Relaxed point defects in Na3SmCl6 (R3)

Each is one defect in a periodic cell, named by the atoms that it adds and removes. Nearby atoms may have rearranged, and its site needn't be the most stable one. Unless it was free, the lattice is the bulk crystal's, which may come from another functional.

One Sm vacancy (Cl42Na21Sm6, net moment 1 μB), relaxed in r2SCAN+rVV10:
69
Lattice="3.468 10.0113 -6.2253 -6.936 8.0091 6.2253 6.936 20.0226 6.2253" pbc="T T T"
Cl 2.443 8.103 -4.41
Cl 2.284 11.79 -4.377
Na 3.417 13.957 -3.179
Na 3.433 9.932 -2.479
Cl 1.019 6.128 -1.226
Cl 0.999 9.748 -1.228
Cl 1.349 13.932 -1.156
Cl 4.412 15.711 -1.237
Cl 0.964 18.157 -1.202
Cl 5.137 19.663 -1
Na 3.369 17.891 -0.078
Na 7.012 23.874 -0.142
Na -0.023 11.913 0.058
Sm -0.034 7.927 0.522
Sm 3.465 13.887 0.565
Sm 0.003 19.982 0.56
Cl 5.64 22.271 1.731
Cl 5.807 25.858 1.738
Cl -1.392 6.019 1.838
Cl 2.298 7.821 1.853
Cl -0.999 10.014 1.935
Cl 2.122 11.96 1.85
Cl -1.172 13.75 1.882
Cl 2.605 16.075 1.916
Cl -1.337 18.05 1.856
Cl 2.373 19.703 1.853
Cl -1.001 22.074 1.905
Cl 2.099 24.123 1.914
Na 0.01 15.942 2.983
Na 6.919 27.982 3.038
Na -3.521 10.038 3.051
Na 3.322 21.967 3.055
Na 0.114 28.045 3.227
Na -0.12 24.001 3.732
Na 6.829 24.016 3.668
Na 3.489 30.027 3.707
Na -3.453 5.891 3.785
Na 0.119 11.861 3.792
Na 3.326 18.003 3.917
Cl 1.124 29.968 4.711
Cl 1.044 14.167 4.936
Cl 4.885 16.042 4.928
Cl 0.905 17.801 4.933
Cl 4.523 20.23 4.938
Cl -2.118 15.913 4.959
Cl -2.45 20.131 5.003
Cl 1.334 21.991 4.986
Cl 4.397 23.877 4.969
Cl 4.829 27.971 4.978
Cl 4.543 32.217 5.008
Cl 4.489 35.838 4.961
Cl -5.562 10.112 5.085
Cl -2.32 11.752 5.076
Cl 0.363 26.157 5.345
Na 3.185 26.099 6.091
Na -3.501 13.961 6.241
Na -0.021 19.972 6.237
Sm -0.024 15.941 6.698
Sm 3.451 22.019 6.713
Sm 3.469 34.019 6.741
Cl -1.056 21.9 7.948
Cl 2.165 20.069 8.036
Cl 2.426 24.111 8.042
Cl -0.975 18.033 8.065
Cl 0.507 28.88 8.091
Cl 2.113 32.166 8.101
Cl 2.49 27.741 8.157
Na 0.062 23.932 9.311
Na 0.01 28.039 12.423
